Relaxed structures from a DFT study of gaseous V(SiH3)3; name: tris(silyl)vanadium

They can include metastable forms and fragments. An ion may have rearranged or come apart. Learned potentials proposed many of the starting structures.

The neutral form of V(SiH3)3 (9 H, 3 Si and 1 V atoms, triplet), relaxed in ωB97X-D3(BJ):
13
pbc="F F F"
V -0.729 0.537 -1.079
Si -1.377 0.118 1.028
H -0.713 0.54 2.288
H -1.919 1.403 0.222
H -2.614 -0.612 1.441
Si -0.099 -1.64 -0.98
H -0.892 -2.815 -1.45
H 0.149 -0.755 -2.304
H 1.211 -2.149 -0.507
Si 1.349 1.204 0.136
H 2.074 0.127 0.885
H 2.379 1.741 -0.821
H 1.179 2.303 1.143

The cation of V(SiH3)3 (9 H, 3 Si and 1 V atoms, charge +1, quartet), relaxed in ωB97X-D3(BJ):
13
pbc="F F F"
V 0.594 -1.303 1.041
Si 1.421 0.951 -0.263
H 1.813 0.134 0.995
H 2.754 1.224 -0.841
H 0.709 2.145 0.219
Si 0.212 -0.58 -1.552
H 0.324 -1.892 -0.73
H 0.942 -0.967 -2.778
H -1.222 -0.317 -1.758
Si -1.548 -0.021 1.34
H -1.598 0.405 2.769
H -2.676 -0.96 1.076
H -1.726 1.18 0.483

The anion of V(SiH3)3 (9 H, 3 Si and 1 V atoms, charge -1, quartet), relaxed in ωB97X-D3(BJ):
13
pbc="F F F"
V -0.016 -0.175 0.508
Si 1.574 1.679 1.473
H 1.71 1.816 2.98
H 3.027 1.574 1.069
H 1.252 3.103 1.086
Si 0.041 0.517 -1.951
H 1.366 0.987 -2.507
H -0.847 1.707 -2.248
H -0.407 -0.461 -3.014
Si -1.614 -2.277 0.63
H -3.009 -2.099 0.077
H -1.923 -2.855 2
H -1.154 -3.517 -0.103

The neutral form of V(SiH3)2 (6 H, 2 Si and 1 V atoms, quartet), relaxed in ωB97X-D3(BJ):
9
pbc="F F F"
V -0.785 0.852 0.869
Si 1.112 1.745 -0.591
H 0.874 1.495 -2.045
H 2.422 1.095 -0.279
H 1.37 3.217 -0.483
Si -1.188 -1.663 0.675
H -2.289 -2.207 1.533
H -1.539 -2.075 -0.718
H 0.023 -2.46 1.039

The cation of V(SiH3)2 (6 H, 2 Si and 1 V atoms, charge +1, quintet), relaxed in ωB97X-D3(BJ):
9
pbc="F F F"
V 1.106 0.012 1.8
Si 0.699 -0.534 -0.854
H 0.305 -1.834 -1.422
H 1.478 0.323 -1.763
H 1.684 -0.942 0.262
Si -1.06 0.576 0.218
H -1.178 1.998 -0.149
H -0.708 0.575 1.721
H -2.326 -0.174 0.185

The anion of V(SiH3)2 (6 H, 2 Si and 1 V atoms, charge -1, quintet), relaxed in ωB97X-D3(BJ):
9
pbc="F F F"
V 0 -0.008 -0.023
Si 1.307 2.161 -0.68
H 1.874 2.265 -2.084
H 2.548 2.52 0.117
H 0.572 3.487 -0.608
Si -1.307 -2.163 0.673
H -2.532 -2.003 1.555
H -1.898 -3.036 -0.418
H -0.565 -3.223 1.467
